Relaxed crystal structures

RbAu4In2 (I4/mcm), relaxed in PBE:
{"group": "I4/mcm", "cell": {"a": 9.016, "c": 8.457}, "sites": [["Rb", "4a", 0, 0, 0.25], ["Au", "16l", 0.1521, 0.6521, 0.165], ["In", "8h", 0.3587, 0.8587, 0]]}
